Relaxed surfaces of FeSbO4 (Cmmm)

Miller indices refer to the conventional cell with roughly a = 6.5 Å, b = 6.7 Å, c = 3.1 Å. A slab's termination, or an adsorbate's site, needn't be the most stable one. Unless it was free, the lattice is the bulk crystal's, which may come from another functional.

A (010) slab (6 Fe, 24 O and 6 Sb atoms), relaxed in r2SCAN:
36
Lattice="6.1693 0 0 3.0847 6.4526 0 0 0 23.5529" pbc="T T F"
O 3.085 3.228 7.119
O 6.169 3.228 7.119
O 1.542 1.22 8.345
O 4.627 1.22 8.345
Sb 1.542 3.226 8.33
Sb 4.627 3.226 8.33
O 4.627 5.232 8.346
O 7.712 5.232 8.346
Fe 0 0 8.541
Fe 3.085 0 8.541
O 3.085 3.224 9.709
O 6.169 3.224 9.709
O 3.085 0.006 10.494
O 6.169 0.006 10.494
Sb 1.542 0.002 11.776
Sb 4.627 0.002 11.776
O 1.542 1.945 11.78
O 4.627 1.945 11.78
Fe 3.085 3.228 11.776
Fe 6.169 3.228 11.776
O 4.627 4.512 11.773
O 7.712 4.512 11.773
O 3.085 6.45 13.059
O 6.169 6.45 13.059
O 3.085 3.232 13.844
O 6.169 3.232 13.844
Fe 3.085 0.004 15.012
Fe 6.169 0.004 15.012
O 1.542 1.224 15.207
O 4.627 1.224 15.207
Sb 4.627 3.23 15.223
Sb 7.712 3.23 15.223
O 4.627 5.236 15.208
O 7.712 5.236 15.208
O 3.085 3.229 16.434
O 6.169 3.229 16.434

A (010) slab with O added as an adsorbate (6 Fe, 25 O and 6 Sb atoms, net moment 2 μB), relaxed in r2SCAN with the first 22 atoms held:
37
Lattice="6.1693 0 0 3.0847 6.4526 0 0 0 23.5529" pbc="T T F"
O 3.085 3.228 5.869
O 6.169 3.228 5.869
O 1.542 1.22 7.095
O 4.627 1.22 7.095
Sb 1.542 3.226 7.08
Sb 4.627 3.226 7.08
O 4.627 5.232 7.096
O 7.712 5.232 7.096
Fe 0 0 7.291
Fe 3.085 0 7.291
O 3.085 3.224 8.459
O 6.169 3.224 8.459
O 3.085 0.006 9.244
O 6.169 0.006 9.244
Sb 1.542 0.002 10.526
Sb 4.627 0.002 10.526
O 1.542 1.945 10.53
O 4.627 1.945 10.53
Fe 3.085 3.228 10.526
Fe 6.169 3.228 10.526
O 4.627 4.512 10.523
O 7.712 4.512 10.523
O 6.169 0.003 11.824
O 6.169 6.451 11.798
O 3.084 3.177 12.582
O 6.169 3.285 12.583
Fe 3.084 0.007 13.708
O 4.584 5.255 13.843
O 7.753 5.255 13.843
O 1.501 1.212 13.851
O 4.668 1.212 13.85
Sb 4.627 3.234 13.93
Sb 7.711 3.233 13.93
Fe 6.168 0.006 13.989
O 3.084 3.181 15.141
O 6.169 3.294 15.141
O 6.168 0.005 15.593

A (010) slab with O added as an adsorbate (6 Fe, 25 O and 6 Sb atoms), relaxed in r2SCAN with the first 22 atoms held:
37
Lattice="6.1693 0 0 3.0847 6.4526 0 0 0 23.5529" pbc="T T F"
O 3.085 3.228 5.869
O 6.169 3.228 5.869
O 1.542 1.22 7.095
O 4.627 1.22 7.095
Sb 1.542 3.226 7.08
Sb 4.627 3.226 7.08
O 4.627 5.232 7.096
O 7.712 5.232 7.096
Fe 0 0 7.291
Fe 3.085 0 7.291
O 3.085 3.224 8.459
O 6.169 3.224 8.459
O 3.085 0.006 9.244
O 6.169 0.006 9.244
Sb 1.542 0.002 10.526
Sb 4.627 0.002 10.526
O 1.542 1.945 10.53
O 4.627 1.945 10.53
Fe 3.085 3.228 10.526
Fe 6.169 3.228 10.526
O 4.627 4.512 10.523
O 7.712 4.512 10.523
O 3.084 6.431 11.799
O 6.167 6.435 11.823
O 3.144 3.294 12.597
O 6.127 3.306 12.593
Fe 6.159 0.103 13.726
O 1.513 1.283 13.722
Fe 3.128 0.081 13.865
Sb 7.719 3.268 13.93
O 7.763 5.243 13.908
O 4.65 1.224 13.968
Sb 4.633 3.165 13.99
O 4.521 5.228 14.091
O 3.073 3.141 15.17
O 6.19 3.174 15.161
O 5.214 5.724 15.265

A (010) slab with OH added as an adsorbate (6 Fe, 1 H, 25 O and 6 Sb atoms, net moment 1 μB), relaxed in r2SCAN with the first 22 atoms held:
38
Lattice="6.1693 0 0 3.0847 6.4526 0 0 0 23.5529" pbc="T T F"
O 3.085 3.228 5.869
O 6.169 3.228 5.869
O 1.542 1.22 7.095
O 4.627 1.22 7.095
Sb 1.542 3.226 7.08
Sb 4.627 3.226 7.08
O 4.627 5.232 7.096
O 7.712 5.232 7.096
Fe 0 0 7.291
Fe 3.085 0 7.291
O 3.085 3.224 8.459
O 6.169 3.224 8.459
O 3.085 0.006 9.244
O 6.169 0.006 9.244
Sb 1.542 0.002 10.526
Sb 4.627 0.002 10.526
O 1.542 1.945 10.53
O 4.627 1.945 10.53
Fe 3.085 3.228 10.526
Fe 6.169 3.228 10.526
O 4.627 4.512 10.523
O 7.712 4.512 10.523
O 6.169 6.433 11.782
O 3.085 6.445 11.858
O 3.085 3.266 12.549
O 6.169 3.278 12.563
Fe 3.085 0.002 13.706
O 1.567 1.252 13.77
O 4.605 1.251 13.77
Fe 6.169 0.05 13.889
Sb 4.621 3.246 13.905
Sb 7.718 3.245 13.905
O 4.642 5.234 13.898
O 7.694 5.232 13.898
O 6.169 3.125 15.137
O 3.085 3.201 15.128
O 6.17 0.247 15.624
H 6.168 1.217 15.792

A (010) slab (6 Fe, 24 O and 6 Sb atoms), relaxed in HSE06+D4 with the first 22 atoms held:
36
Lattice="6.1693 0 0 3.0847 6.4526 0 0 0 23.5529" pbc="T T F"
O 3.085 3.228 5.869
O 6.169 3.228 5.869
O 1.542 1.22 7.095
O 4.627 1.22 7.095
Sb 1.542 3.226 7.08
Sb 4.627 3.226 7.08
O 4.627 5.232 7.096
O 7.712 5.232 7.096
Fe 0 0 7.291
Fe 3.085 0 7.291
O 3.085 3.224 8.459
O 6.169 3.224 8.459
O 3.085 0.006 9.244
O 6.169 0.006 9.244
Sb 1.542 0.002 10.526
Sb 4.627 0.002 10.526
O 1.542 1.945 10.53
O 4.627 1.945 10.53
Fe 3.085 3.228 10.526
Fe 6.169 3.228 10.526
O 4.627 4.512 10.523
O 7.712 4.512 10.523
O 3.085 6.451 11.788
O 6.169 6.451 11.788
O 3.085 3.233 12.572
O 6.169 3.233 12.572
Fe 3.085 0.005 13.733
Fe 6.169 0.005 13.733
O 1.542 1.23 13.912
O 4.627 1.23 13.912
Sb 4.627 3.231 13.929
Sb 7.712 3.231 13.929
O 4.627 5.233 13.914
O 7.712 5.233 13.914
O 3.085 3.23 15.127
O 6.169 3.23 15.127

A (010) slab with O added as an adsorbate (6 Fe, 25 O and 6 Sb atoms, net moment 2 μB), relaxed in HSE06+D4 with the first 22 atoms held:
37
Lattice="6.1693 0 0 3.0847 6.4526 0 0 0 23.5529" pbc="T T F"
O 3.085 3.228 5.869
O 6.169 3.228 5.869
O 1.542 1.22 7.095
O 4.627 1.22 7.095
Sb 1.542 3.226 7.08
Sb 4.627 3.226 7.08
O 4.627 5.232 7.096
O 7.712 5.232 7.096
Fe 0 0 7.291
Fe 3.085 0 7.291
O 3.085 3.224 8.459
O 6.169 3.224 8.459
O 3.085 0.006 9.244
O 6.169 0.006 9.244
Sb 1.542 0.002 10.526
Sb 4.627 0.002 10.526
O 1.542 1.945 10.53
O 4.627 1.945 10.53
Fe 3.085 3.228 10.526
Fe 6.169 3.228 10.526
O 4.627 4.512 10.523
O 7.712 4.512 10.523
O 0 0 11.808
O 6.169 6.451 11.777
O 3.085 3.181 12.56
O 6.169 3.281 12.561
Fe 3.084 0.004 13.677
O 1.499 1.212 13.806
O 4.671 1.212 13.805
O 4.583 5.249 13.807
O 7.755 5.249 13.806
Fe 6.169 0.004 13.925
Sb 4.627 3.231 13.887
Sb 7.712 3.23 13.887
O 3.085 3.17 15.086
O 6.169 3.292 15.086
O 6.169 0.005 15.515

A (010) slab with OH added as an adsorbate (6 Fe, 1 H, 25 O and 6 Sb atoms, net moment 1 μB), relaxed in HSE06+D4 with the first 22 atoms held:
38
Lattice="6.1693 0 0 3.0847 6.4526 0 0 0 23.5529" pbc="T T F"
O 3.085 3.228 5.869
O 6.169 3.228 5.869
O 1.542 1.22 7.095
O 4.627 1.22 7.095
Sb 1.542 3.226 7.08
Sb 4.627 3.226 7.08
O 4.627 5.232 7.096
O 7.712 5.232 7.096
Fe 0 0 7.291
Fe 3.085 0 7.291
O 3.085 3.224 8.459
O 6.169 3.224 8.459
O 3.085 0.006 9.244
O 6.169 0.006 9.244
Sb 1.542 0.002 10.526
Sb 4.627 0.002 10.526
O 1.542 1.945 10.53
O 4.627 1.945 10.53
Fe 3.085 3.228 10.526
Fe 6.169 3.228 10.526
O 4.627 4.512 10.523
O 7.712 4.512 10.523
O 3.085 6.441 11.831
O 6.169 6.435 11.767
O 3.085 3.267 12.538
O 6.169 3.277 12.552
O 1.562 1.254 13.747
O 4.609 1.253 13.748
Fe 6.169 6.45 13.685
Fe 6.169 0.051 13.846
Sb 4.62 3.247 13.874
Sb 7.718 3.246 13.874
O 4.641 5.23 13.877
O 7.696 5.229 13.877
O 6.169 3.121 15.095
O 3.085 3.197 15.083
O 6.169 0.29 15.61
H 6.168 1.266 15.745
